Relaxed structures from a DFT study of interstitial Ru in InAl7N8 (Cm)

They can include metastable forms and reference structures, such as a clean host or a free molecule. Learned potentials proposed many of the starting structures, and made any amorphous part.

A periodic cell (Al28In4N32Ru, charge -1, atomic moments summing to 0.9 μB), relaxed in r2SCAN:
65
Lattice="-5.0701 6.3149 5.4776 5.0701 6.3149 -5.4776 -5.1002 6.3149 -5.4806" pbc="T T T"
Al -0.026 11.023 -8.15
N -0.72 9.442 -7.427
Al -2.604 9.4 -7.273
Al -2.546 12.638 -7.324
N -0.624 12.617 -7.301
Al -2.657 15.823 -7.289
N -3.092 6.302 -5.467
N -3.202 9.412 -5.483
In 0.01 9.383 -5.479
N 2.109 9.436 -5.467
In -5.061 12.592 -5.464
N -2.955 12.644 -5.493
Al -0.033 12.635 -5.466
N -3.23 15.836 -5.478
Al -0.157 6.289 -5.279
N 1.692 6.34 -4.734
Al -2.518 10.991 -4.679
Al -2.543 14.293 -4.658
Al -2.65 7.871 -4.507
N -5.77 7.978 -4.469
N -5.774 10.917 -4.468
N -0.646 11.131 -4.541
N -5.738 14.284 -4.474
N -0.796 7.806 -4.406
Al 2.516 7.914 -4.402
N -5.725 17.229 -4.403
N -3.157 10.97 -2.987
N -3.168 14.322 -2.869
Al 0.007 11.028 -2.791
N -3.214 4.719 -2.657
Al -0.035 4.74 -2.693
Al -5.138 7.889 -2.72
N -3.231 7.888 -2.681
Al -0.028 7.86 -2.706
Al -5.12 11.009 -2.697
Al -5.098 14.2 -2.729
N 1.88 4.671 -2.555
N 1.861 7.935 -2.601
Al -2.368 12.717 -2.417
N -0.563 12.662 -2.122
N -5.876 9.428 -1.993
N -0.725 6.308 -1.928
Al -2.487 9.439 -1.851
N -0.594 3.133 -1.807
Al -2.499 3.151 -1.831
Al -2.612 6.307 -1.805
N -0.586 9.476 -1.829
Al -7.639 12.622 -1.813
N -5.741 12.667 -1.814
Ru -3.427 11.469 -0.923
In -5.069 9.551 -0.054
In -0.161 12.588 -0.073
Al -0.042 3.132 0.039
N -3.157 6.293 0.033
Al -0.069 9.463 0.037
N -2.908 9.404 0.085
Al -2.538 4.716 0.945
N -5.735 7.819 0.951
Al -2.507 7.844 0.966
Al -7.73 11.054 0.986
N -5.89 11.102 1.109
Al -2.495 11 1.177
N -3.175 4.748 2.739
Al -5.022 7.946 2.677
N -3.149 7.867 2.75

A periodic cell (Al28In4N32Ru, charge +1, atomic moments summing to 0.9 μB), relaxed in r2SCAN:
65
Lattice="-5.0701 6.3149 5.4776 5.0701 6.3149 -5.4776 -5.1002 6.3149 -5.4806" pbc="T T T"
Al -0.062 10.976 -8.183
N -0.738 9.447 -7.372
Al -2.493 12.609 -7.307
N -0.567 12.604 -7.286
Al -2.614 15.763 -7.3
Al -2.615 9.471 -7.237
N 2.113 9.459 -5.451
N -2.926 12.631 -5.476
N -2.967 6.265 -5.432
Al -0.024 6.271 -5.407
N 1.922 6.281 -5.43
Al -5.115 9.447 -5.417
N -3.161 9.476 -5.415
In 0.013 9.465 -5.435
In -4.999 12.569 -5.407
Al -0.019 12.631 -5.432
N -3.145 15.742 -5.448
Al -5.062 15.766 -5.368
N -0.66 7.754 -4.464
Al -2.535 7.869 -4.544
Al 2.541 7.871 -4.525
N -5.766 7.977 -4.473
Al -2.513 11.059 -4.537
Al -2.519 14.191 -4.49
N -5.756 10.912 -4.448
N -0.641 11.169 -4.449
N -5.744 17.229 -4.448
N -5.726 14.302 -4.288
N -3.227 4.599 -2.751
Al 0.034 7.837 -2.757
N -3.237 7.892 -2.79
N -3.237 11.118 -2.766
Al 0.004 4.702 -2.702
N 1.919 4.724 -2.696
Al -5.13 7.889 -2.739
N 1.922 7.85 -2.709
Al -5.142 11.036 -2.706
Al 0.003 11.076 -2.709
N -3.158 14.205 -2.677
Al -5.061 14.198 -2.604
Al -2.712 6.158 -1.966
N -0.73 6.244 -1.986
Al -2.605 9.613 -1.975
N -5.791 9.451 -1.949
N -0.586 9.5 -1.851
N -0.721 12.603 -1.926
Al -2.487 3.118 -1.795
N -0.578 3.139 -1.782
Al -7.577 12.585 -1.763
N -5.667 12.599 -1.759
Al -2.596 12.631 -1.795
Ru -1.666 7.873 -0.879
N -3.111 6.32 0.04
In -5.05 9.432 -0.001
N -2.914 9.438 0.018
In -10.143 12.601 0.018
Al -7.596 10.994 0.948
Al -2.516 4.716 0.968
N -5.708 7.767 1.048
Al -2.504 11.034 0.972
N -5.718 11.107 1.034
Al -2.556 7.887 1.226
N -3.156 4.74 2.781
Al -5.116 7.856 2.814
N -3.213 7.852 2.92

A periodic cell (Al28In4N32Ru, charge +3, atomic moments summing to 0.9 μB), relaxed in r2SCAN:
65
Lattice="-5.0701 6.3149 5.4776 5.0701 6.3149 -5.4776 -5.1002 6.3149 -5.4806" pbc="T T T"
Al 0.122 11.123 -8.201
N -0.451 9.471 -7.533
Al -2.488 12.649 -7.318
N -0.583 12.621 -7.318
Al -2.603 15.786 -7.341
Al -3.444 9.471 -7.146
Al -0.067 6.361 -5.488
N 1.877 6.414 -5.533
In 0 9.472 -5.504
N 2.146 9.472 -5.515
In -5.064 12.597 -5.507
N -2.972 12.62 -5.489
Al -0.067 12.582 -5.488
Al -5.041 15.787 -5.525
N -3.135 15.786 -5.484
Al -5.23 9.471 -5.297
N -3.275 9.471 -5.34
Al -2.508 14.205 -4.583
N -0.681 7.805 -4.486
Al -2.554 7.895 -4.506
Al 2.52 7.916 -4.532
Al -2.554 11.047 -4.506
N -0.682 11.139 -4.486
N -5.765 14.329 -4.46
N -5.765 17.245 -4.46
N -5.787 7.954 -4.436
N -5.787 10.988 -4.436
Ru -6.906 15.787 -3.452
N -3.071 4.727 -2.767
Al -0.073 4.831 -2.794
N 1.889 4.768 -2.752
N -3.071 14.216 -2.767
Al -5.09 7.908 -2.711
N -3.178 7.911 -2.693
Al -0.004 7.897 -2.748
N 1.9 7.873 -2.734
Al -5.091 11.035 -2.711
N -3.178 11.031 -2.693
Al -0.004 11.046 -2.748
Al -4.948 14.134 -2.724
N -0.696 6.347 -1.963
N -5.785 9.471 -1.975
N -0.697 12.596 -1.963
Al -2.468 3.157 -1.855
Al -2.572 6.316 -1.868
Al -2.573 12.627 -1.868
N -0.399 3.157 -1.811
Al -2.47 9.471 -1.839
N -0.567 9.471 -1.829
Al -7.559 12.609 -1.841
N -5.654 12.637 -1.84
N -3.194 6.214 -0.056
In -5.068 9.471 -0.037
N -8.042 12.638 -0.011
In -10.133 12.66 -0.031
N -2.918 9.471 0.067
Al -2.628 7.69 0.815
Al -2.628 11.253 0.815
Al -2.551 4.713 0.945
N -5.704 7.765 0.949
Al -7.578 11.052 0.895
N -5.704 11.178 0.949
N -3.17 4.755 2.743
Al -5.143 7.797 2.684
N -3.181 7.86 2.725

A periodic cell (Al28In4N32Ru), relaxed in r2SCAN:
65
Lattice="-5.0701 6.3149 5.4776 5.0701 6.3149 -5.4776 -5.1002 6.3149 -5.4806" pbc="T T T"
Al -0.046 11.058 -8.15
N -0.743 9.48 -7.41
Al -2.63 9.485 -7.292
Al -2.51 12.646 -7.306
N -0.604 12.671 -7.29
Ru -3.625 16.957 -6.464
N -3.173 9.451 -5.453
In 0.013 9.483 -5.466
N 2.12 9.461 -5.471
In -5.079 12.7 -5.484
N -2.981 12.657 -5.469
Al -0.06 12.663 -5.457
Al -0.08 6.303 -5.438
Al -5.283 15.782 -5.18
N -3.421 15.76 -4.79
Al 2.541 7.827 -4.627
Al -2.566 11.051 -4.553
N -0.664 7.791 -4.468
Al -2.529 7.87 -4.55
N -5.747 7.989 -4.503
N -5.734 10.962 -4.52
N -0.706 11.181 -4.512
Al -2.576 14.186 -4.417
N -5.89 14.253 -4.378
N -5.897 17.33 -4.35
N 1.934 7.825 -2.83
Al -5.027 7.869 -2.78
Al -5.054 11.07 -2.781
Al -0.079 11.167 -2.779
Al -0.021 4.766 -2.676
N 1.865 4.763 -2.658
N -3.132 7.927 -2.744
Al 0.017 7.894 -2.73
N -3.159 11.03 -2.736
Al -5.114 14.232 -2.687
N -3.203 4.791 -2.562
N -3.225 14.184 -2.614
Al -7.456 9.447 -2.367
N -5.66 9.461 -2.078
N -0.7 6.352 -1.953
N -0.802 12.702 -1.994
Al -7.565 12.671 -1.905
Al -2.533 3.151 -1.821
N -0.615 3.18 -1.812
Al -2.582 6.38 -1.802
Al -2.478 9.489 -1.818
N -0.493 9.478 -1.776
N -5.667 12.613 -1.822
Al -2.651 12.611 -1.81
In -5.162 9.497 -0.054
Al -0.017 3.155 0.016
N -3.19 6.378 -0.015
N -3.008 9.487 0.001
N -7.996 12.553 0.007
N -3.209 12.591 0.012
In -0.037 12.588 -0.04
Al -2.509 4.804 0.795
N -5.757 7.811 1.007
Al -2.634 7.902 0.974
Al -2.634 11.062 0.998
N -5.729 11.157 1.061
Al -7.597 11.032 1.174
N -3.168 4.872 2.492
Al -5.128 7.922 2.759
N -3.224 7.909 2.791

A periodic cell (Al28In4N32Ru, charge +4, net moment 2 μB), relaxed in HSE06:
65
Lattice="-5.0701 6.3149 5.4776 5.0701 6.3149 -5.4776 -5.1002 6.3149 -5.4806" pbc="T T T"
Al -0.168 11.227 -8.077
N -0.629 9.459 -7.546
Al -2.608 9.459 -7.312
Al -2.551 12.676 -7.283
Al -2.626 15.774 -7.335
N -0.636 12.726 -7.226
N 1.944 6.319 -5.466
N -3.137 9.459 -5.478
In 0.019 9.459 -5.495
N 2.107 9.459 -5.469
In -5.074 12.606 -5.504
N -2.987 12.622 -5.472
Al 0.009 6.304 -5.42
Al -5.099 9.459 -5.434
N -3.013 15.774 -5.324
Al -2.541 7.885 -4.565
Al -2.541 11.033 -4.565
N -0.666 7.77 -4.515
Al 2.546 7.901 -4.516
N -5.752 7.977 -4.48
N -5.752 10.941 -4.48
N -0.666 11.148 -4.515
Al -2.37 14.054 -4.517
N -5.722 14.326 -4.44
N -5.723 17.222 -4.44
Ru -4.283 15.774 -3.895
N -3.236 4.651 -2.77
N -3.226 7.865 -2.767
Al -0.04 7.859 -2.765
N -3.226 11.053 -2.767
Al -0.04 11.059 -2.765
N -3.236 14.267 -2.771
Al 0.027 4.738 -2.679
N 1.948 4.759 -2.683
Al -5.127 7.924 -2.745
N 1.871 7.883 -2.706
Al -5.127 10.994 -2.745
Al -5.238 14.006 -2.599
N -0.732 6.299 -1.967
Al -2.616 9.459 -2.019
N -0.698 9.459 -1.95
N -0.732 12.619 -1.967
N -5.803 9.459 -1.937
Al -2.427 3.144 -1.755
N -0.547 3.144 -1.807
Al -2.604 6.338 -1.828
Al -7.621 12.558 -1.805
Al -2.604 12.581 -1.829
N -5.706 12.507 -1.748
Al -0.908 9.459 -0.156
N -3.127 6.284 0.012
In -5.029 9.459 -0.025
N -2.828 9.459 -0.029
In -10.145 12.627 -0.027
N -8.057 12.611 0.006
Al -5.061 6.3 0.057
Al -2.524 4.702 0.962
N -5.609 7.782 1.035
Al -2.611 7.81 0.999
N -5.609 11.137 1.035
Al -2.612 11.109 1
Al -7.441 11.179 0.961
N -3.199 4.721 2.772
N -3.121 7.844 2.795
Al -5.043 7.866 2.799

A periodic cell (Al28In4N32Ru, charge +3, net moment 1 μB), relaxed in HSE06:
65
Lattice="-5.0701 6.3149 5.4776 5.0701 6.3149 -5.4776 -5.1002 6.3149 -5.4806" pbc="T T T"
Al -0.153 11.228 -8.097
N -0.644 9.459 -7.539
Al -2.612 9.459 -7.318
Al -2.553 12.672 -7.286
Al -2.629 15.774 -7.287
N -0.636 12.722 -7.235
N 1.94 6.323 -5.471
N -3.136 9.459 -5.478
In 0.02 9.459 -5.501
N 2.11 9.459 -5.474
In -5.072 12.613 -5.508
N -2.983 12.622 -5.473
Al 0.005 6.303 -5.425
Al -5.098 9.459 -5.439
N -2.968 15.774 -5.348
Al -2.54 7.879 -4.564
Al -2.54 11.039 -4.564
Al -2.399 14.112 -4.555
N -0.663 7.774 -4.515
Al 2.547 7.902 -4.517
N -5.749 7.978 -4.485
N -5.749 10.94 -4.485
N -0.663 11.145 -4.515
N -5.754 14.302 -4.448
N -5.754 17.246 -4.448
Ru -4.331 15.774 -3.815
N -3.21 4.671 -2.761
N -3.222 7.867 -2.765
Al -0.034 7.861 -2.765
N -3.222 11.051 -2.765
Al -0.034 11.057 -2.766
N -3.21 14.247 -2.761
Al 0.016 4.742 -2.692
N 1.936 4.759 -2.686
Al -5.124 7.925 -2.748
N 1.877 7.885 -2.709
Al -5.124 10.993 -2.748
Al -5.223 14.005 -2.619
N -0.727 6.304 -1.97
Al -2.611 9.459 -2.005
N -0.727 12.614 -1.97
N -5.794 9.459 -1.945
N -0.693 9.459 -1.949
Al -2.431 3.144 -1.769
N -0.547 3.144 -1.811
Al -2.602 6.32 -1.843
N -5.706 12.511 -1.757
Al -7.623 12.561 -1.809
Al -2.602 12.598 -1.843
Al -0.87 9.459 -0.143
N -3.13 6.28 0.007
In -5.037 9.459 -0.023
N -2.826 9.459 -0.031
In -10.142 12.62 -0.031
N -8.053 12.611 0.005
Al -5.065 6.301 0.053
Al -7.469 11.121 0.923
Al -2.523 4.702 0.961
N -5.617 7.775 1.027
Al -2.605 7.807 0.993
N -5.618 11.143 1.027
Al -2.605 11.111 0.993
N -3.193 4.718 2.769
N -3.134 7.845 2.791
Al -5.054 7.861 2.786

A periodic cell (Al28In4N32Ru, charge +2), relaxed in HSE06:
65
Lattice="-5.0701 6.3149 5.4776 5.0701 6.3149 -5.4776 -5.1002 6.3149 -5.4806" pbc="T T T"
Al -0.137 11.222 -8.1
N -0.67 9.459 -7.524
Al -2.613 9.459 -7.319
Al -2.551 12.673 -7.286
Al -2.624 15.774 -7.28
N -0.635 12.721 -7.237
N 1.934 6.326 -5.473
N -3.14 9.459 -5.476
In 0.019 9.459 -5.509
N 2.111 9.459 -5.483
In -5.066 12.625 -5.503
N -2.974 12.63 -5.469
Al 0.001 6.304 -5.424
Al -5.102 9.459 -5.446
N -2.891 15.774 -5.4
Al -2.54 7.874 -4.562
Al -2.54 11.044 -4.562
Al -2.409 14.155 -4.559
N -0.663 7.778 -4.51
Al 2.549 7.9 -4.526
N -5.745 7.978 -4.492
N -5.745 10.94 -4.492
N -0.663 11.14 -4.51
N -5.791 14.27 -4.438
N -5.791 17.278 -4.437
Ru -4.375 15.774 -3.801
N -3.197 4.694 -2.755
Al -5.117 7.922 -2.753
N -3.215 7.869 -2.763
Al -0.029 7.864 -2.761
Al -5.117 10.996 -2.753
N -3.215 11.049 -2.763
Al -0.029 11.055 -2.761
N -3.197 14.225 -2.755
Al 0.009 4.745 -2.69
N 1.921 4.76 -2.679
N 1.882 7.884 -2.722
Al -5.208 14.011 -2.622
N -0.721 6.311 -1.965
N -5.778 9.459 -1.965
Al -2.607 9.459 -1.985
N -0.721 12.608 -1.965
N -0.688 9.459 -1.935
Al -2.454 3.144 -1.795
N -0.559 3.144 -1.815
Al -2.6 6.31 -1.848
N -5.705 12.512 -1.759
Al -7.622 12.56 -1.809
Al -2.6 12.608 -1.847
Al -0.835 9.459 -0.115
N -3.136 6.277 0.004
In -5.065 9.459 -0.023
N -2.83 9.459 -0.027
In -10.136 12.608 -0.025
N -8.045 12.604 0.008
Al -5.069 6.3 0.053
Al -7.479 11.079 0.919
Al -2.521 4.704 0.952
N -5.613 7.766 1.031
Al -2.61 7.807 0.995
Al -2.61 11.111 0.995
N -5.613 11.152 1.031
N -3.188 4.72 2.756
N -3.149 7.843 2.798
Al -5.061 7.858 2.788

A periodic cell (Al28In4N32Ru, charge +1, net moment 1 μB), relaxed in HSE06:
65
Lattice="-5.0701 6.3149 5.4776 5.0701 6.3149 -5.4776 -5.1002 6.3149 -5.4806" pbc="T T T"
Al -0.149 11.114 -8.093
N -0.776 9.459 -7.385
Al -2.656 9.459 -7.268
Al -2.541 12.661 -7.293
N -0.623 12.678 -7.256
N 1.924 6.331 -5.479
In 0.014 9.459 -5.458
N 2.111 9.459 -5.483
N -2.97 12.629 -5.474
In -5.067 12.654 -5.481
N -2.628 15.774 -5.504
In -5.067 18.894 -5.482
Al 0.001 6.321 -5.435
Al -5.126 9.459 -5.434
N -3.185 9.459 -5.433
Al 0.001 12.598 -5.435
Al -2.544 7.871 -4.554
Al -2.544 11.047 -4.554
Al -2.386 14.159 -4.575
N -0.67 7.77 -4.484
Al 2.548 7.891 -4.538
N -5.752 7.964 -4.5
N -5.752 10.954 -4.5
N -0.67 11.148 -4.484
N -5.844 14.266 -4.423
N -5.843 17.281 -4.423
Ru -4.288 15.774 -3.953
Al -5.099 7.887 -2.769
N -3.206 7.856 -2.762
Al -5.099 11.032 -2.769
N -3.206 11.062 -2.762
N -3.18 14.22 -2.75
N -3.18 4.698 -2.75
Al 0.001 4.753 -2.677
N 1.9 4.757 -2.664
Al -0.029 7.866 -2.743
N 1.891 7.88 -2.733
Al -0.029 11.052 -2.743
Al -5.22 14.119 -2.616
N -5.705 9.459 -2.038
Al -2.634 9.459 -1.977
Al -2.598 6.299 -1.85
N -0.716 6.317 -1.944
Al -7.618 9.459 -1.865
N -0.708 9.459 -1.928
Al -2.598 12.62 -1.85
N -0.716 12.601 -1.945
Al -2.472 3.144 -1.812
N -0.568 3.144 -1.811
Al -7.611 12.572 -1.815
N -5.694 12.555 -1.778
Al -0.87 9.459 -0.098
N -3.146 6.272 -0.001
In -5.151 9.459 -0.04
N -2.868 9.459 -0.03
N -8.041 12.604 0.004
Al -2.522 4.713 0.94
Al -7.456 11.074 0.903
N -5.586 7.741 1.039
Al -2.648 7.812 0.999
Al -2.647 11.106 0.999
N -5.587 11.178 1.039
N -3.179 4.724 2.745
N -3.17 7.847 2.813
Al -5.07 7.851 2.8

A periodic cell (Al28In4N32Ru), relaxed in HSE06:
65
Lattice="-5.0701 6.3149 5.4776 5.0701 6.3149 -5.4776 -5.1002 6.3149 -5.4806" pbc="T T T"
Al -0.037 11.02 -8.157
N -0.713 9.434 -7.426
Al -2.598 9.407 -7.281
Al -2.547 12.636 -7.301
N -0.629 12.607 -7.292
Al -2.661 15.807 -7.288
N -3.205 9.41 -5.493
In 0.006 9.406 -5.481
N 2.097 9.444 -5.467
In -5.074 12.619 -5.469
N -2.972 12.639 -5.473
Al -0.034 12.631 -5.462
N -3.221 15.826 -5.465
Al -0.194 6.319 -5.182
N 1.668 6.338 -4.801
Al -2.528 10.984 -4.677
Al -2.544 14.272 -4.629
Al -2.646 7.886 -4.505
N -5.771 7.973 -4.472
N -5.79 10.926 -4.516
N -0.65 11.137 -4.518
N -5.747 14.308 -4.473
N -0.8 7.851 -4.381
Al 2.507 7.912 -4.418
N -5.745 17.264 -4.422
N -3.186 10.914 -2.978
Al -5.165 10.938 -2.782
Al 0.03 11.033 -2.778
N -3.15 14.276 -2.832
N -3.219 4.709 -2.661
Al -0.031 4.73 -2.674
Al -5.144 7.869 -2.718
N -3.238 7.878 -2.688
Al -0.026 7.87 -2.688
Al -5.069 14.208 -2.731
N 1.884 4.679 -2.562
N 1.864 7.921 -2.612
Al -2.373 12.655 -2.37
N -0.579 12.639 -2.064
N -5.876 9.407 -1.982
N -0.724 6.307 -1.929
Al -2.48 9.432 -1.904
Al -2.496 3.141 -1.827
N -0.589 3.116 -1.811
Al -2.614 6.302 -1.815
N -0.582 9.488 -1.82
Al -7.56 12.613 -1.819
N -5.574 12.621 -1.779
Ru -3.636 11.455 -0.984
Al -0.046 3.125 0.024
N -3.159 6.337 0.024
In -5.117 9.513 -0.034
Al -0.064 9.485 0.041
N -2.923 9.552 0.002
N -8.094 12.617 -0.001
In -0.069 12.608 -0.047
Al -2.552 4.735 0.925
Al -2.514 7.918 0.927
N -5.729 7.799 0.976
Al -7.715 11.042 0.995
N -5.876 11.084 1.122
Al -2.517 11.071 1.17
N -3.142 4.758 2.743
Al -5.015 7.914 2.702
N -3.117 7.861 2.734

A periodic cell (Al28In4N32Ru, charge -1, net moment 1 μB), relaxed in HSE06:
65
Lattice="-5.0701 6.3149 5.4776 5.0701 6.3149 -5.4776 -5.1002 6.3149 -5.4806" pbc="T T T"
N -1.008 11.135 -9.632
Al -0.039 11.07 -8.099
N -0.709 9.472 -7.367
Al -2.494 12.643 -7.288
N -0.583 12.683 -7.255
Al -2.617 9.473 -7.244
N 1.882 6.352 -5.497
N 2.137 9.47 -5.48
Al -0.028 12.638 -5.462
N -2.957 12.68 -5.45
In -5.061 12.881 -5.48
In -5.064 18.682 -5.5
N -2.946 6.295 -5.442
Al -0.028 6.327 -5.443
Al -5.09 9.472 -5.448
N -3.144 9.48 -5.416
In 0.031 9.48 -5.406
N -5.671 7.922 -4.571
Al 2.626 7.867 -4.6
N -5.675 11.015 -4.564
N -0.661 7.765 -4.5
Al -2.536 7.888 -4.523
Al -2.549 11.077 -4.531
N -0.676 11.206 -4.531
Al -2.437 14.221 -4.505
N -6.083 14.093 -4.149
N 1.998 7.826 -2.817
Al -5.061 7.862 -2.814
Al 0.021 7.882 -2.764
Al -5.071 11.08 -2.805
Al -0.006 11.129 -2.802
N -3.184 4.732 -2.72
N -3.187 7.884 -2.731
N -3.194 11.073 -2.735
N -3.197 14.231 -2.73
Al -0.042 4.77 -2.618
N 1.824 4.756 -2.566
Al -5.117 14.187 -2.611
N -0.747 9.503 -2.21
N -5.624 9.467 -2.088
Al -7.48 9.438 -1.989
N -0.744 12.64 -1.952
N -0.723 6.358 -1.933
Al -2.555 9.48 -1.893
Al -2.523 3.163 -1.835
N -0.626 3.172 -1.795
Al -2.597 6.333 -1.831
Al -7.569 12.609 -1.801
N -5.655 12.577 -1.762
Al -2.609 12.63 -1.84
Ru 0.694 9.667 -0.803
In -5.166 9.486 -0.05
N -3.189 6.272 -0.015
N -7.61 9.483 0.008
N -2.88 9.466 0.074
Al -0.937 9.445 0.603
Al -2.447 4.753 0.886
Al -7.505 11.065 0.979
N -5.58 7.776 1.059
Al -2.805 7.75 1.08
N -5.582 11.189 1.073
Al -2.793 11.185 1.075
N -3.081 4.783 2.673
Al -5.116 7.895 2.851
N -3.249 7.874 2.914

A periodic cell (Al28In4N32Ru, charge -2), relaxed in HSE06:
65
Lattice="-5.0701 6.3149 5.4776 5.0701 6.3149 -5.4776 -5.1002 6.3149 -5.4806" pbc="T T T"
N -1.037 11.12 -9.608
Al -0.043 11.058 -8.099
N -0.705 9.473 -7.337
Al -2.491 12.635 -7.287
N -0.58 12.676 -7.251
Al -2.614 9.473 -7.234
N 1.874 6.346 -5.497
N 2.146 9.468 -5.475
In -5.048 12.95 -5.488
In -5.05 18.599 -5.524
N -2.927 6.315 -5.445
Al -0.037 6.327 -5.435
Al -5.091 9.47 -5.445
N -3.141 9.483 -5.406
In 0.037 9.487 -5.374
N -2.946 12.671 -5.447
N -5.662 7.897 -4.592
Al 2.636 7.852 -4.604
N -5.666 11.035 -4.584
N -0.649 7.764 -4.488
Al -2.524 7.889 -4.515
Al -2.538 11.077 -4.517
N -0.664 11.218 -4.51
Al -2.426 14.218 -4.513
N -6.108 14.105 -4.131
Al -5.064 7.848 -2.832
N 2.006 7.813 -2.82
Al -5.08 11.089 -2.82
N -3.187 4.728 -2.722
N -3.197 7.875 -2.734
Al 0.013 7.909 -2.728
N -3.211 11.084 -2.736
Al -0.03 11.106 -2.738
N -3.205 14.238 -2.735
Al -0.053 4.776 -2.616
N 1.813 4.75 -2.557
Al -5.125 14.198 -2.608
N -0.795 9.494 -2.259
N -5.613 9.463 -2.117
Al -7.47 9.423 -1.992
N -0.771 12.663 -1.956
N -0.728 6.36 -1.928
Al -2.568 9.481 -1.903
Al -2.526 3.165 -1.835
N -0.63 3.176 -1.794
Al -2.598 6.331 -1.835
Al -7.568 12.61 -1.8
N -5.653 12.581 -1.762
Al -2.622 12.635 -1.839
Ru 0.742 9.721 -0.811
In -5.186 9.495 -0.062
Al -5.091 6.322 0.023
N -3.186 6.273 -0.016
N -7.532 9.457 -0.008
N -2.891 9.466 0.063
Al -0.911 9.445 0.561
Al -2.439 4.76 0.89
Al -7.545 11.042 0.941
N -5.554 7.778 1.061
Al -2.822 7.765 1.08
N -5.585 11.193 1.078
Al -2.808 11.171 1.076
N -3.066 4.781 2.678
Al -5.12 7.897 2.857
N -3.254 7.88 2.922

A periodic cell (Al28In4N32Ru, charge -4), relaxed in HSE06:
65
Lattice="-5.0701 6.3149 5.4776 5.0701 6.3149 -5.4776 -5.1002 6.3149 -5.4806" pbc="T T T"
N -1.513 11.928 -9.153
Al -0.236 11.201 -7.996
Al -2.464 12.538 -7.478
Al -2.596 15.697 -7.452
N -0.906 9.458 -7.426
Al -2.762 9.462 -7.288
Al 2.564 9.369 -7.12
N -0.57 12.857 -7.033
N -3.04 15.616 -5.666
In 0.108 9.506 -5.56
N -2.982 12.578 -5.514
Al -5.108 9.414 -5.433
N -3.183 9.494 -5.426
N 2.197 9.247 -5.268
In -5.045 18.42 -5.251
N -0.684 7.809 -4.561
Al -2.571 7.911 -4.574
Al -2.521 11.042 -4.556
Al -2.526 14.156 -4.562
N -5.758 14.327 -4.592
Al 2.736 7.581 -4.467
N -5.563 7.896 -4.543
N -5.744 10.943 -4.542
N -0.639 11.129 -4.448
Ru -3.549 16.418 -3.659
Al -0.278 4.658 -2.769
Al -0.045 7.792 -2.831
N 1.856 7.789 -2.755
Al -5.072 7.871 -2.767
N -3.176 10.995 -2.752
Al -5.086 11.051 -2.811
Al -5.139 14.313 -2.828
N -3.173 7.887 -2.714
Al -0.021 11.034 -2.678
N -3.236 14.137 -2.721
N 1.553 4.645 -2.602
N -5.771 9.487 -2.072
N -0.857 6.271 -2.024
Al -7.604 12.676 -1.998
N -5.691 12.655 -1.988
N -0.6 9.367 -1.935
Al -2.587 12.583 -1.85
N -0.719 12.579 -1.902
N -0.634 3.074 -1.752
N -3.562 4.624 -1.754
Al -2.492 9.445 -1.843
Al -2.735 6.263 -1.745
N -7.965 12.817 -0.237
In 0.024 6.296 -0.12
In -5.121 9.368 -0.095
Al 0.095 9.457 -0.116
N -3.254 12.627 -0.108
Al -5.104 12.735 -0.145
N -2.984 9.515 -0.008
Al -5.038 6.329 0.158
N -3.112 6.379 0.169
Al -7.372 11.299 0.545
N -5.555 11.201 0.814
Al -2.526 4.668 0.908
Al -2.523 7.963 0.947
Al -2.893 11.125 1.042
N -5.736 7.791 1.099
N -3.167 4.72 2.722
N -3.228 7.907 2.701
Al -5.128 7.827 2.841

A periodic cell (Al28In4N32Ru, charge -3, net moment 1 μB), relaxed in HSE06:
65
Lattice="-5.0701 6.3149 5.4776 5.0701 6.3149 -5.4776 -5.1002 6.3149 -5.4806" pbc="T T T"
N -1.106 11.147 -9.567
Al -0.055 11.061 -8.101
N -0.7 9.476 -7.32
Al -2.481 12.635 -7.286
Al -2.615 9.475 -7.225
N -0.569 12.68 -7.249
Ru -4.402 15.886 -6.218
In -4.995 13.126 -5.554
N 1.858 6.356 -5.507
N 2.173 9.474 -5.483
In -5.01 18.505 -5.545
N -2.854 6.34 -5.442
Al -0.057 6.335 -5.436
Al -5.078 9.482 -5.45
N -3.125 9.48 -5.397
In 0.069 9.484 -5.36
N -2.874 12.635 -5.441
Al -0.038 12.622 -5.444
Al 2.667 7.845 -4.625
N -5.633 7.882 -4.62
N -5.632 11.077 -4.62
N -0.622 7.775 -4.466
Al -2.5 7.897 -4.502
Al -2.515 11.066 -4.506
N -0.636 11.197 -4.478
Al -2.432 14.207 -4.528
N -6.166 14.118 -4.097
Al -5.08 11.1 -2.85
N 2.042 7.812 -2.846
Al -5.073 7.851 -2.849
N -3.201 4.721 -2.733
N -3.206 7.882 -2.731
Al 0.032 7.894 -2.689
N -3.212 11.074 -2.732
Al 0.003 11.09 -2.696
N -3.207 14.237 -2.741
Al -0.072 4.767 -2.61
Al -5.131 14.204 -2.617
N 1.789 4.751 -2.534
N -0.797 9.486 -2.251
N -5.632 9.473 -2.14
N -0.77 6.327 -1.955
Al -7.5 9.444 -1.998
N -0.789 12.656 -1.965
Al -2.568 9.48 -1.897
Al -2.527 3.164 -1.845
N -0.637 3.167 -1.799
Al -2.615 6.327 -1.841
Al -7.558 12.619 -1.803
N -5.642 12.585 -1.772
Al -2.629 12.63 -1.841
In -5.2 9.487 -0.087
N -3.202 6.276 -0.025
N -7.521 9.456 -0.012
N -2.926 9.474 0.065
Al -1 9.474 0.611
Al -2.399 4.784 0.863
Al -7.557 11.045 0.926
N -5.538 7.78 1.062
Al -2.866 7.76 1.088
N -5.562 11.18 1.068
Al -2.869 11.191 1.089
N -3.039 4.795 2.649
Al -5.134 7.886 2.867
N -3.273 7.882 2.94
